Relaxed point defects in PdSe2 (C2/c)

Each is one defect in a periodic cell, named by the atoms that it adds and removes. Nearby atoms may have rearranged, and its site needn't be the most stable one. Unless it was free, the lattice is the bulk crystal's, which may come from another functional.

One interstitial Cu atom (CuPd16Se32, charge -1), relaxed in r2SCAN:
49
Lattice="3.8408 -8.3652 -5.5055 -3.8408 -8.3652 5.5055 -10.9517 0 0.003" pbc="T T T"
Se 0.946 -9.037 -3.055
Se -4.51 -11.148 -3.041
Se -4.577 -6.932 -3.021
Se 0.933 -4.854 -3.047
Pd -6.327 -5.159 -2.791
Pd -0.741 -11.392 -2.734
Pd -6.264 -9.415 -2.742
Pd -0.809 -7.312 -2.736
Se -7.981 -11.781 -2.456
Se -8.034 -7.689 -2.47
Se -2.568 -9.731 -2.449
Se -2.573 -5.589 -2.448
Se -6.753 -5.486 -0.391
Se -0.971 -16.048 -0.302
Se -6.482 -13.916 -0.303
Se -1.019 -11.829 -0.311
Se -6.455 -9.74 -0.287
Se -0.967 -7.707 -0.292
Se -1.028 -3.456 -0.3
Se -6.505 -1.332 -0.299
Pd -8.211 -15.669 0.013
Pd -2.741 -13.604 0.015
Pd -8.188 -11.481 0.007
Pd -2.724 -9.434 0.024
Pd -8.267 -7.365 -0.019
Pd -2.655 -5.282 0.016
Pd -8.194 -3.118 -0.02
Pd -2.712 -1.02 -0.006
Se -4.485 -15.329 0.33
Se -9.912 -13.232 0.283
Se -4.468 -11.169 0.31
Se -9.929 -9.147 0.289
Se -4.306 -7.144 0.27
Se -9.979 -4.822 0.302
Se -4.491 -2.715 0.29
Se -9.901 -0.727 0.318
Cu -5.113 -5.035 1.219
Se -8.468 -7.035 2.442
Se -8.376 -11.151 2.477
Se -2.857 -9.114 2.511
Se -2.852 -4.853 2.487
Pd -4.621 -7.432 2.748
Pd -4.669 -11.499 2.755
Pd -10.128 -9.412 2.752
Pd -10.138 -5.207 2.751
Se -11.904 -11.779 2.979
Se -6.403 -9.753 3.037
Se -11.884 -7.679 3.053
Se -6.463 -5.729 3.08

One interstitial Cu atom (CuPd36Se72, charge +1), relaxed in r2SCAN:
109
Lattice="12.5867 2.0913 5.501 7.6817 -4.1826 -11.0111 -3.27 8.3652 -11.008" pbc="T T T"
Pd 5.236 3.136 -19.265
Se 3.488 4.866 -18.954
Se 10.514 4.907 -16.851
Se 5.069 2.759 -16.827
Pd 8.728 3.22 -16.544
Pd 3.305 5.228 -16.512
Pd 14.265 5.233 -16.509
Se 7.027 1.441 -16.213
Se 12.475 3.517 -16.223
Se 7.021 5.63 -16.2
Cu 10.58 2.099 -15.139
Se 8.533 -0.783 -14.058
Se 8.655 3.503 -14.052
Se 3.152 5.59 -14.067
Se 14.11 5.628 -14.069
Pd 6.866 1.036 -13.773
Pd 6.868 5.224 -13.766
Pd 1.395 7.307 -13.762
Pd 12.405 3.223 -13.731
Se 5.12 2.767 -13.459
Se 10.54 0.501 -13.406
Se 10.616 4.918 -13.427
Se 5.112 6.935 -13.445
Se 6.7 0.663 -11.329
Se 12.182 2.76 -11.3
Se 6.712 4.852 -11.323
Se 1.225 6.935 -11.32
Se 12.192 6.957 -11.308
Pd 10.411 1.046 -10.994
Pd 4.958 3.135 -11.016
Pd 15.9 3.135 -11.01
Pd 10.431 5.25 -10.99
Pd 4.946 7.311 -11.006
Se 8.652 -0.668 -10.685
Se 3.187 1.429 -10.702
Se 14.136 1.427 -10.692
Se 8.67 3.531 -10.696
Se 3.186 5.606 -10.7
Se 14.137 5.607 -10.693
Se -2.294 7.693 -10.692
Se 8.658 7.692 -10.697
Se 10.257 -2.763 -8.568
Se 4.784 -0.671 -8.569
Se 15.73 -0.677 -8.57
Se 10.263 1.427 -8.56
Se 4.789 3.505 -8.58
Se 15.745 3.509 -8.569
Se -0.693 5.595 -8.566
Se 10.255 5.609 -8.552
Se 4.776 7.701 -8.563
Pd 13.968 -3.122 -8.275
Pd 8.498 -1.043 -8.252
Pd 3.014 1.032 -8.266
Pd 13.98 1.05 -8.254
Pd 8.501 3.139 -8.259
Pd 3.038 5.234 -8.269
Pd 13.988 5.229 -8.252
Pd 8.489 7.324 -8.254
Se 12.209 -1.4 -7.964
Se 6.741 0.678 -7.955
Se 17.681 0.666 -7.951
Se 12.228 2.777 -7.954
Se 1.263 6.952 -7.969
Se 1.24 2.73 -7.946
Se 6.745 4.859 -7.948
Se 12.222 6.943 -7.947
Se 6.736 9.047 -7.945
Se 2.903 4.68 -5.862
Se 8.326 -1.419 -5.816
Se 19.291 -1.426 -5.817
Se 2.867 0.648 -5.823
Se 13.82 0.675 -5.816
Se 8.352 2.749 -5.822
Se 13.814 4.848 -5.814
Se 8.33 6.947 -5.816
Pd 12.058 -1.036 -5.514
Pd 6.596 1.032 -5.508
Pd 17.53 1.042 -5.509
Pd 1.077 3.054 -5.495
Pd 12.05 3.135 -5.513
Pd 6.584 5.225 -5.501
Pd 12.053 7.315 -5.507
Se 4.827 -0.678 -5.195
Se 15.769 -0.665 -5.191
Se 10.299 1.418 -5.197
Se 4.914 3.418 -5.206
Se 10.286 5.611 -5.191
Se 11.898 -0.686 -3.065
Se 6.455 1.37 -3.057
Se 11.875 3.492 -3.071
Se 6.423 5.618 -3.056
Pd 10.144 1.037 -2.753
Pd 4.691 3.059 -2.762
Pd 10.131 5.224 -2.754
Pd 15.611 -1.03 -2.745
Se 2.897 0.65 -2.443
Se 13.844 0.677 -2.444
Se 8.389 2.757 -2.447
Se 8.382 6.951 -2.443
Se 9.976 0.654 -0.316
Se 4.518 2.719 -0.318
Se 9.966 4.847 -0.315
Pd 2.741 1.028 0.002
Pd 13.689 1.036 0.001
Pd 8.213 3.135 -0.004
Se 6.473 1.405 0.302
Se 11.892 3.473 0.304
Se 13.518 1.398 2.445
Pd 11.751 3.118 2.75
